Relaxed crystal structures

TbNb2Fe9 (R-3m), relaxed in r2SCAN:
{"group": "R-3m", "cell": {"a": 4.953, "c": 23.743}, "sites": [["Tb", "3a", 0, 0, 0], ["Nb", "6c", 0, 0, 0.1442], ["Fe", "3b", 0, 0, 0.5], ["Fe", "6c", 0, 0, 0.3331], ["Fe", "18h", 0.1655, 0.8345, 0.2477]]}

TbWFe11 (Imm2), relaxed in r2SCAN:
{"group": "Imm2", "cell": {"a": 4.785, "b": 8.468, "c": 8.569}, "sites": [["Tb", "2a", 0, 0, 0], ["W", "2a", 0, 0, 0.3712], ["Fe", "2a", 0, 0, 0.6501], ["Fe", "2b", 0, 0.5, 0.275], ["Fe", "2b", 0, 0.5, 0.737], ["Fe", "4d", 0, 0.2865, 0.5094], ["Fe", "4d", 0, 0.3563, 0.0089], ["Fe", "8e", 0.249, 0.2492, 0.7564]]}

TbFeGe (P4/nmm), relaxed in r2SCAN:
{"group": "P4/nmm", "origin": 2, "cell": {"a": 4, "c": 7.213}, "sites": [["Tb", "2c", 0.25, 0.25, 0.3316], ["Fe", "2a", 0.75, 0.25, 0], ["Ge", "2c", 0.25, 0.25, 0.7723]]}

Tb2Fe3Al (P21), relaxed in r2SCAN:
{"group": "P2_1", "cell": {"a": 7.485, "b": 7.51, "c": 7.533, "beta": 90.32}, "sites": [["Tb", "2a", 0.0021, 0, 0.2527], ["Tb", "2a", 0.2467, 0.7491, 0.5033], ["Tb", "2a", 0.2538, 0.2452, 0.0031], ["Tb", "2a", 0.4961, 0.9957, 0.7501], ["Fe", "2a", 0.1244, 0.3649, 0.3801], ["Fe", "2a", 0.1265, 0.1263, 0.6076], ["Fe", "2a", 0.1396, 0.8678, 0.8793], ["Fe", "2a", 0.3651, 0.1264, 0.3684], ["Fe", "2a", 0.3755, 0.8831, 0.1178], ["Fe", "2a", 0.3803, 0.631, 0.8775], ["Al", "2a", 0.1237, 0.6207, 0.1276], ["Al", "2a", 0.3772, 0.3754, 0.6273]]}
